Relaxed structures from a DFT study of amorphous PtSi; melt-quenched

They can include metastable forms, forms that only their symmetry keeps from distorting, and reference structures, such as a clean host or a free molecule. Many lattices were held, and may come from another functional. Learned potentials proposed many of the starting structures, and made any amorphous part.

A cell of the glass (70 Pt and 70 Si atoms), relaxed in PBEsol with its volume free:
140
Lattice="13.0817 0 0 0 13.0817 0 0 0 13.0817" pbc="T T T"
Pt 4.139 12.689 0.026
Si 8.039 10.398 0.108
Si 2.001 6.81 0.206
Si 0.965 10.257 0.508
Pt 12.829 8.116 0.576
Pt 4.188 7.7 0.732
Si 11.906 3.004 0.908
Si 1.99 0.418 1.02
Si 5.673 1.218 1.045
Si 8.806 7.388 0.952
Pt 3.451 2.422 1.051
Pt 5.854 4.036 1.147
Si 11.113 12.512 1.213
Si 8.306 3.824 1.296
Pt 10.068 1.555 1.358
Si 10.922 8.829 1.817
Pt 9.644 10.777 1.802
Si 4.493 9.863 1.909
Pt 2.546 11.309 1.899
Si 1.687 4.301 1.978
Si 7.509 12.11 2.145
Si 10.23 5.42 2.273
Si 4.992 5.962 2.318
Pt 0.717 2.17 2.382
Si 0.166 6.661 2.359
Pt 0.082 12.554 2.544
Pt 6.711 7.665 2.585
Pt 2.564 6.455 2.672
Pt 12.338 4.51 2.859
Si 5.001 2.787 3.044
Si 11.672 1.282 3.206
Pt 6.031 0.646 3.323
Pt 3.219 0.679 3.271
Pt 9.694 3.353 3.363
Pt 9.656 7.444 3.369
Pt 9.507 12.764 3.514
Pt 12.567 8.712 3.635
Pt 6.107 10.889 3.612
Si 1.762 8.494 3.707
Si 8.173 1.559 3.848
Si 12.402 11.069 4.139
Pt 2.851 3.355 4.206
Pt 3.495 9.985 4.191
Si 1.842 11.898 4.234
Si 7.743 6.303 4.253
Si 11.64 6.592 4.408
Si 5.52 8.727 4.453
Pt 10.229 10.137 4.544
Si 1.365 1.483 4.553
Si 1.838 5.398 4.736
Pt 5.385 6.323 4.665
Si 4.429 12.292 4.722
Si 8.2 11.413 5.003
Si 8.226 4.177 5.087
Si 5.005 4.053 5.164
Pt 7.801 9.004 5.245
Pt 10.524 1.46 5.337
Pt 3.028 7.446 5.381
Pt 6.714 2.379 5.544
Si 10.857 3.847 5.649
Pt 12.871 5.246 5.856
Si 12.158 9.256 5.983
Si 10.67 12.18 6.023
Pt 6.319 12.637 6.133
Pt 12.897 11.411 6.494
Pt 2.79 11.531 6.457
Si 2.589 2.797 6.575
Si 7.951 6.992 6.621
Pt 10.147 7.922 6.582
Pt 1.033 0.91 6.715
Si 3.521 9.274 6.843
Si 8.567 1.442 6.86
Si 4.693 5.989 7.04
Si 1.518 6.715 7.014
Pt 5.697 8.203 6.984
Pt 9.32 5.009 7.097
Si 6.98 10.369 7.091
Si 11.973 1.756 7.206
Pt 8.73 12.211 7.448
Pt 4.702 3.584 7.502
Si 5.849 1.437 7.69
Pt 12.672 7.777 7.716
Si 1.094 4.133 7.773
Si 4.763 11.908 7.827
Pt 3.477 0.897 8.033
Pt 11.759 3.994 8.079
Pt 6.836 5.709 8.297
Si 10.73 6.38 8.449
Pt 1.796 9.602 8.441
Si 1.588 12.265 8.396
Pt 2.916 5.631 8.657
Si 9.989 8.973 8.742
Pt 12.44 0.008 8.779
Si 8.219 3.84 8.799
Pt 7.699 1.563 9.127
Pt 12.058 10.152 9.218
Si 10.319 11.816 9.168
Si 6.064 8.721 9.275
Pt 7.986 10.215 9.268
Si 5.107 4.83 9.727
Si 2.828 7.779 9.741
Pt 0.645 2.814 9.827
Pt 12.556 6.127 10.032
Pt 5.359 11.155 9.97
Si 2.732 1.794 10.106
Si 0.33 8.319 10.072
Si 7.422 12.48 10.086
Pt 10.259 1.002 10.245
Pt 4.996 2.448 10.173
Si 11.107 3.253 10.209
Si 3.142 10.403 10.28
Si 1.449 4.939 10.512
Pt 10.153 7.341 10.607
Pt 1.098 11.418 10.566
Pt 6.483 6.779 10.784
Si 8.489 5.679 10.854
Si 12.458 0.823 11.034
Pt 8.936 3.411 11.031
Si 8.204 8.609 11.01
Si 5.205 0.273 11.083
Pt 4.557 8.769 11.208
Pt 3.838 6.039 11.382
Pt 9.234 11.621 11.418
Si 11.562 10.738 11.505
Si 2.314 0.039 11.618
Pt 1.792 8.782 11.9
Pt 12.368 4.2 12.029
Si 4.376 3.646 12.208
Si 9.265 0.747 12.343
Si 11.753 6.505 12.32
Pt 0.832 1.902 12.563
Pt 2.066 4.463 12.724
Pt 10.143 9.182 12.676
Si 5.351 10.503 12.801
Pt 12.93 12.258 12.807
Pt 6.891 12.47 12.779
Si 5.78 6.008 12.899
Pt 7.5 2.128 12.982
Pt 9.708 5.36 13.021
Pt 6.826 8.361 12.999

A cell of the glass (70 Pt and 70 Si atoms), relaxed in PBEsol with its volume free:
140
Lattice="13.0119 0 0 0 13.0119 0 0 0 13.0119" pbc="T T T"
Si 9.191 7.859 0.009
Si 4.556 10.088 0.011
Si 2.289 0.73 0.053
Si 5.981 4.942 0.162
Pt 6.949 9.406 0.237
Si 6.869 0.291 0.302
Pt 4.226 1.999 0.289
Pt 0.58 9.022 0.341
Pt 6.964 2.796 0.374
Pt 10.277 3.38 0.497
Pt 9.641 10.034 0.923
Pt 3.963 12.188 0.903
Pt 0.169 0.917 0.992
Pt 7.347 6.723 1.002
Pt 3.358 8.347 1.147
Si 1.515 6.808 1.191
Si 8.307 4.497 1.461
Pt 10.198 6.093 1.517
Si 3.15 3.582 1.655
Si 0.35 11.254 1.803
Pt 8.745 1.161 1.931
Si 12.494 5.313 1.939
Si 5.579 8.096 1.936
Si 9.97 12.096 2.045
Si 11.165 1.663 2.097
Si 5.555 2.004 2.227
Pt 4.843 5.667 2.238
Pt 0.859 3.388 2.259
Si 10.629 8.42 2.342
Si 7.26 10.451 2.447
Pt 6.312 12.706 2.473
Pt 12.74 7.546 2.696
Si 1.503 9.104 2.737
Pt 2.072 13.005 2.747
Pt 11.992 12.661 3.114
Si 4.168 11.907 3.236
Pt 11.247 3.776 3.283
Si 8.081 7.256 3.26
Pt 2.54 6.914 3.57
Pt 9.054 9.393 3.735
Pt 8.696 4.762 3.808
Pt 4.206 3.339 3.853
Si 2.1 4.6 3.899
Si 6.306 4.705 3.927
Pt 3.523 9.647 3.916
Si 9.282 2.323 3.958
Pt 12.439 10.091 3.97
Pt 8.541 12.184 4.033
Si 1.608 11.194 4.128
Pt 6.917 2.29 4.155
Pt 6.147 8.764 4.193
Si 3.244 1.208 4.538
Si 4.777 6.775 4.454
Si 0.109 2.947 4.563
Pt 5.35 0.037 5.008
Si 10.808 5.509 4.955
Pt 11.205 7.85 4.96
Si 10.691 11.761 4.957
Pt 0.879 0.805 5.13
Pt 11.193 1.456 5.097
Pt 7.432 6.533 5.506
Si 5.179 10.743 5.479
Si 2.19 6.722 5.934
Si 9.024 8.305 5.91
Pt 7.58 10.444 5.934
Pt 0.957 4.564 6.082
Pt 5.16 4.945 6.086
Si 3.154 3.632 6.221
Si 2.888 9.803 6.234
Si 7.794 12.909 6.328
Pt 8.722 2.267 6.419
Si 6.14 2.622 6.357
Si 12.347 9.442 6.376
Pt 0.944 11.224 6.351
Si 12.709 6.844 6.49
Si 8.951 4.806 6.582
Si 6.557 8.447 6.704
Si 12.412 0.303 6.919
Pt 2.881 1.4 6.995
Si 10.974 2.536 7.195
Pt 11.475 4.849 7.337
Pt 11.213 11.349 7.315
Pt 1.467 8.439 7.48
Pt 5.642 0.526 7.621
Si 2.642 12.159 7.699
Pt 10.427 8.691 7.756
Pt 4.499 10.703 7.825
Si 8.927 10.792 7.823
Pt 3.027 5.469 7.871
Pt 7.061 4.174 8.061
Pt 8.287 6.765 8.189
Pt 9.394 0.284 8.399
Si 5.319 5.827 8.437
Si 7.481 1.67 8.558
Si 0.747 5.126 8.662
Si 4.215 2.013 8.783
Pt 5.81 8.061 8.849
Si 1.516 1.442 8.99
Pt 12.468 7.181 8.967
Si 3.533 8.728 8.977
Pt 0.554 12.03 9.041
Pt 12.08 1.375 9.055
Si 10.327 6.099 9.094
Si 0.456 9.552 9.403
Si 11.734 3.724 9.49
Si 5.792 12.005 9.476
Si 9.089 8.516 9.731
Pt 7.467 10.253 9.774
Pt 4.749 3.961 9.961
Si 9.905 1.94 10.086
Pt 11.286 10.332 10.124
Si 7.749 5.405 10.176
Pt 2.002 7.202 10.152
Si 9.338 11.799 10.285
Pt 0.864 3.311 10.393
Pt 7.702 2.933 10.53
Si 2.622 4.881 10.542
Si 2.394 12.306 10.61
Pt 3.968 10.447 10.674
Pt 3.102 1.57 10.836
Pt 9.954 4.484 10.807
Pt 5.852 6.372 11.228
Pt 10.7 7.455 11.235
Si 5.886 8.773 11.174
Si 12.339 12.226 11.175
Si 5.639 2.105 11.313
Si 1.824 9.556 11.352
Pt 5.236 12.79 11.622
Si 0.125 7.195 11.722
Pt 11.29 1.205 11.922
Si 7.185 11.293 11.877
Si 3.626 7.182 12.007
Si 8.924 1.8 12.351
Si 11.396 9.539 12.391
Si 11.325 5.41 12.491
Si 12.993 2.747 12.59
Pt 1.182 11.645 12.588
Pt 9.102 12.472 12.599
Pt 3.657 4.884 12.691
Pt 0.716 5.037 12.805

A cell of the glass (70 Pt and 70 Si atoms), relaxed in PBEsol with its volume free:
140
Lattice="13.042 0 0 0 13.042 0 0 0 13.042" pbc="T T T"
Si 10.763 2.986 0.136
Pt 4.211 4.926 0.086
Si 12.066 6.36 0.204
Si 6.873 12.842 0.322
Si 12.956 9.983 0.352
Si 1.645 5.138 0.463
Pt 1.219 12.093 0.514
Si 9.316 11.105 0.722
Si 0.695 1.367 0.753
Si 6.14 3.522 0.765
Pt 8.373 4.259 0.81
Si 7.916 6.6 0.807
Pt 1.005 7.527 0.938
Pt 5.507 7.228 0.956
Si 3.759 9.665 0.964
Pt 11.45 0.983 1.287
Pt 2.322 2.962 1.343
Si 6.953 9.015 1.443
Pt 5.179 11.486 1.599
Pt 11.026 4.785 1.704
Si 10.208 8.469 1.843
Pt 8.693 0.03 2.01
Pt 6.059 1.065 2.156
Si 2.952 12.288 2.166
Si 4.27 5.654 2.422
Pt 3.307 8.003 2.502
Si 0.009 11.602 2.528
Si 7.86 2.621 2.614
Pt 12.417 9.185 2.561
Si 3.714 1.456 2.719
Pt 10.506 11.058 2.737
Si 11.144 2.619 2.93
Pt 5.107 3.479 2.902
Si 9.03 5.387 2.942
Pt 1.832 5.589 2.892
Pt 8.27 7.702 3.028
Si 1.088 7.767 3.435
Si 12.566 5.345 3.494
Pt 6.609 9.913 3.539
Si 1.516 2.585 3.605
Pt 10.876 6.927 3.611
Pt 12.954 0.724 3.683
Pt 5.646 7.27 3.771
Si 8.386 11.358 3.875
Pt 1.726 11.629 4.142
Pt 9.367 1.665 4.207
Si 5.996 0.144 4.318
Si 2.861 9.448 4.295
Si 5.864 5.054 4.466
Pt 4.454 11.324 4.467
Si 10.786 12.81 4.456
Pt 12.538 3.364 4.732
Pt 8.015 4.097 4.688
Si 11.364 9 4.786
Si 2.517 4.614 4.88
Pt 3.513 2.395 5.021
Si 7.241 8.404 5.286
Pt 0.625 9.221 5.363
Pt 10.015 10.757 5.653
Si 3.647 0.132 5.803
Si 10.157 3.344 5.791
Pt 9.428 7.9 5.839
Pt 7.77 12.564 5.799
Si 0.441 0.098 5.918
Si 6.209 10.609 5.982
Pt 11.268 5.445 6.052
Si 5.132 7.151 6.1
Pt 11.365 1.264 6.318
Si 8.774 5.689 6.323
Pt 4.452 4.756 6.407
Pt 3.928 9.203 6.446
Pt 5.696 1.295 6.453
Si 6.646 3.527 6.618
Si 0.279 7.349 6.765
Si 12.825 10.957 6.826
Si 0.523 3.227 6.894
Pt 1.718 5.439 6.904
Pt 2.26 11.625 6.884
Si 9.881 12.709 7.17
Pt 1.916 1.36 7.357
Si 4.005 2.666 7.628
Pt 7.037 7.433 7.624
Si 2.969 7.321 7.699
Si 9.851 9.127 7.752
Pt 11.345 7.278 8.046
Si 5.996 12.543 8.014
Pt 9.741 2.685 8.129
Pt 1.525 9.177 8.144
Pt 8.013 0.585 8.384
Pt 7.801 4.744 8.39
Si 10.44 4.876 8.366
Si 5.552 5.552 8.402
Pt 5.998 10.16 8.362
Si 3.534 10.633 8.537
Pt 11.124 11.017 8.52
Pt 12.808 4.863 8.688
Pt 12.463 2.044 8.757
Si 2.377 4.811 9.147
Pt 5.509 1.56 9.296
Si 12.416 9.04 9.267
Pt 0.75 11.616 9.29
Si 5.736 8.11 9.634
Si 1.249 0.82 9.679
Si 7.652 2.669 9.676
Si 9.523 12.35 9.734
Pt 2.972 2.627 9.831
Pt 3.868 6.548 9.847
Pt 8.977 9.662 9.858
Pt 9.462 6.272 10.092
Si 10.463 1.594 10.158
Si 11.815 6.413 10.273
Si 1.901 8.287 10.307
Si 0.616 3.422 10.439
Pt 5.669 4.251 10.545
Si 7.089 10.988 10.495
Si 11.958 12.377 10.516
Pt 4.544 11.081 10.613
Pt 1.209 6.02 10.905
Si 4.439 0.327 11.019
Si 7.821 7.685 10.963
Pt 7.782 0.071 11.139
Si 2.238 11.634 11.168
Si 8.063 4.823 11.349
Pt 12.508 1.477 11.554
Pt 12.629 8.256 11.585
Pt 8.91 2.56 11.741
Pt 4.443 8.539 11.723
Si 10.6 9.664 11.674
Si 5.854 6.345 11.795
Pt 2.306 0.938 11.902
Pt 6 1.845 12.121
Si 3.827 2.83 12.121
Pt 2 9.61 12.358
Pt 12.793 4.131 12.548
Si 2.87 6.917 12.461
Pt 8.056 9.605 12.468
Si 5.759 10.429 12.588
Pt 9.979 7.496 12.725
Pt 11.386 11.728 12.705
Si 9.567 0.482 12.808

A cell of the glass (70 Pt and 70 Si atoms), relaxed in PBEsol with its volume free:
140
Lattice="13.0299 0 0 0 13.0299 0 0 0 13.0299" pbc="T T T"
Si 10.717 3.004 0.15
Pt 4.178 4.99 0.084
Si 11.979 6.268 0.252
Si 6.833 12.861 0.298
Si 1.639 5.187 0.435
Si 12.962 9.93 0.364
Pt 1.32 11.99 0.488
Si 0.644 1.22 0.798
Si 6.086 3.615 0.817
Pt 8.358 4.28 0.833
Si 7.855 6.618 0.782
Si 9.238 11.044 0.809
Pt 5.431 7.303 0.956
Pt 0.909 7.493 0.985
Si 3.892 9.536 0.966
Pt 11.346 0.942 1.172
Pt 2.206 2.944 1.196
Si 6.859 9.125 1.459
Pt 5.213 11.425 1.577
Si 10.209 8.263 1.749
Pt 11.051 4.715 1.834
Pt 8.645 0.078 1.965
Si 3.061 12.376 2.129
Pt 6.007 1.051 2.152
Si 4.301 5.59 2.454
Pt 3.211 7.947 2.522
Si 0.177 11.481 2.495
Pt 10.786 11.492 2.544
Si 3.708 1.655 2.65
Si 7.83 2.619 2.619
Pt 12.28 9.179 2.567
Si 11.086 2.49 2.9
Pt 1.853 5.526 2.905
Si 8.996 5.388 2.952
Pt 8.243 7.726 2.956
Pt 5.353 3.461 3.081
Pt 12.984 0.739 3.511
Si 1.507 2.682 3.54
Si 0.984 7.728 3.465
Si 12.581 5.399 3.609
Pt 10.835 6.908 3.64
Pt 6.748 10.001 3.616
Pt 5.602 7.371 3.783
Si 8.692 11.274 3.82
Pt 1.819 11.686 4.104
Pt 9.326 1.644 4.224
Si 6.004 0.162 4.323
Si 2.854 9.445 4.268
Pt 4.491 11.31 4.394
Si 5.883 5.206 4.544
Si 10.852 12.842 4.547
Pt 12.475 3.332 4.676
Pt 7.961 4.097 4.695
Si 11.397 8.989 4.812
Si 2.623 4.591 4.873
Pt 3.495 2.34 5.031
Si 7.285 8.376 5.255
Pt 0.664 9.233 5.401
Pt 7.85 12.508 5.648
Si 3.573 0.038 5.809
Si 0.418 0.163 5.8
Si 10.108 3.361 5.788
Pt 9.463 7.905 5.849
Pt 10.153 10.782 5.778
Si 6.215 10.688 5.962
Pt 11.314 5.44 6.075
Si 5.147 7.197 6.146
Si 8.796 5.687 6.305
Pt 11.359 1.304 6.355
Pt 4.487 4.738 6.446
Pt 3.892 9.234 6.443
Pt 5.627 1.195 6.51
Si 6.627 3.427 6.624
Si 0.3 7.276 6.702
Si 0.519 3.222 6.828
Si 12.568 10.997 6.751
Pt 2.011 11.565 6.823
Pt 1.754 5.387 6.885
Si 9.789 12.791 7.19
Pt 1.876 1.332 7.337
Si 3.952 2.655 7.633
Pt 7.111 7.427 7.603
Si 2.995 7.277 7.672
Si 9.928 9.131 7.764
Pt 9.696 2.614 8.129
Pt 11.419 7.307 8.068
Pt 1.504 9.076 8.173
Pt 7.774 0.569 8.267
Si 10.444 4.816 8.338
Pt 6.058 10.092 8.265
Si 5.639 12.495 8.259
Pt 7.812 4.686 8.36
Si 5.603 5.548 8.416
Si 3.374 10.647 8.476
Pt 12.473 2.105 8.75
Pt 12.81 4.892 8.67
Pt 11.012 11.103 8.693
Si 2.376 4.808 9.154
Si 12.4 9.119 9.333
Pt 0.803 11.5 9.319
Pt 5.441 1.668 9.357
Si 7.658 2.611 9.647
Si 5.781 8.098 9.566
Si 1.211 0.771 9.678
Si 9.559 12.747 9.663
Pt 3.888 6.533 9.834
Pt 8.876 9.322 9.808
Pt 2.917 2.617 9.851
Pt 9.455 6.239 10.03
Si 10.527 1.781 10.242
Si 11.802 6.379 10.281
Si 1.905 8.214 10.314
Si 7.248 10.935 10.346
Pt 4.645 11.181 10.388
Si 0.617 3.431 10.456
Pt 5.693 4.289 10.585
Si 12.074 12.238 10.637
Pt 1.213 5.98 10.952
Pt 7.697 0.069 11.062
Si 4.433 0.383 11.085
Si 7.803 7.543 11.094
Si 2.328 11.543 11.161
Si 8.049 4.801 11.33
Pt 12.534 1.427 11.522
Pt 12.613 8.213 11.603
Pt 4.508 8.619 11.586
Si 10.565 9.609 11.554
Pt 8.846 2.561 11.761
Si 5.793 6.402 11.778
Pt 2.298 0.902 11.914
Si 3.764 2.862 12.143
Pt 5.971 1.893 12.186
Pt 2.048 9.5 12.391
Si 5.774 10.54 12.437
Si 2.864 7.052 12.499
Pt 8.027 9.587 12.454
Pt 12.779 4.069 12.592
Pt 9.948 7.425 12.616
Si 9.49 0.393 12.703
Pt 11.309 11.58 12.729
